Relaxed crystal structures

Ba3TiO5 (I4cm), relaxed in r2SCAN:
{"group": "I4cm", "cell": {"a": 7.309, "c": 11.934}, "sites": [["Ba", "4a", 0, 0, 0.25], ["Ba", "8c", 0.3199, 0.8199, 0.009], ["Ti", "4b", 0.5, 0, 0.26], ["O", "4a", 0, 0, 0.0243], ["O", "8c", 0.1386, 0.6386, 0.1669], ["O", "8c", 0.139, 0.639, 0.8529]]}

Ba5Ti3O11 (Amm2), relaxed in r2SCAN:
{"group": "Amm2", "cell": {"a": 17.272, "b": 5.691, "c": 5.706}, "sites": [["Ba", "4c", 0.1113, 0, 0.5], ["Ba", "4c", 0.2741, 0, -0.0001], ["Ba", "2b", 0.5, 0, 0.0012], ["Ti", "2a", 0, 0, 0.0108], ["Ti", "4c", 0.3832, 0, 0.5128], ["O", "4d", 0, 0.2457, 0.2383], ["O", "4c", 0.1139, 0, 0.9879], ["O", "4c", 0.271, 0, 0.4874], ["O", "8f", 0.3837, 0.2451, 0.7357], ["O", "2b", 0.5, 0, 0.4869]]}

Ba5Ti3O11 (Imm2), relaxed in r2SCAN:
{"group": "Imm2", "cell": {"a": 23.696, "b": 5.847, "c": 4.006}, "sites": [["Ba", "2b", 0, 0.5, 0.5], ["Ba", "4c", 0.1167, 0, 0.5009], ["Ba", "4c", 0.27, 0, -0.0045], ["Ti", "2a", 0, 0, 0.0124], ["Ti", "4c", 0.3807, 0, 0.5096], ["O", "2a", 0, 0, 0.4786], ["O", "4c", 0.3829, 0, 0.9808], ["O", "8e", 0.0594, 0.2445, 0.9869], ["O", "8e", 0.1794, 0.2719, 0.9892]]}

Ba5Ti3O11 (Amm2), relaxed in r2SCAN:
{"group": "Amm2", "cell": {"a": 34.537, "b": 5.691, "c": 5.707}, "sites": [["Ba", "4c", 0.0572, 0, 0.501], ["Ba", "4c", 0.1705, 0, 0.4997], ["Ba", "4c", 0.252, 0, -0.0001], ["Ba", "4c", 0.3633, 0, -0.0003], ["Ba", "4c", 0.4443, 0, 0.4997], ["Ti", "2a", 0, 0, 0.0151], ["Ti", "4c", 0.1161, 0, 0.0128], ["Ti", "4c", 0.3076, 0, 0.5107], ["Ti", "2b", 0.5, 0, 0.0107], ["O", "4d", 0, 0.2444, 0.2327], ["O", "8f", 0.1158, 0.2451, 0.2351], ["O", "8f", 0.3076, 0.2457, 0.7381], ["O", "4e", 0.5, 0.2456, 0.2379], ["O", "4c", 0.0575, 0, 0.9862], ["O", "4c", 0.1721, 0, 0.9871], ["O", "4c", 0.2507, 0, 0.4876], ["O", "4c", 0.3646, 0, 0.4876], ["O", "4c", 0.443, 0, 0.9875]]}
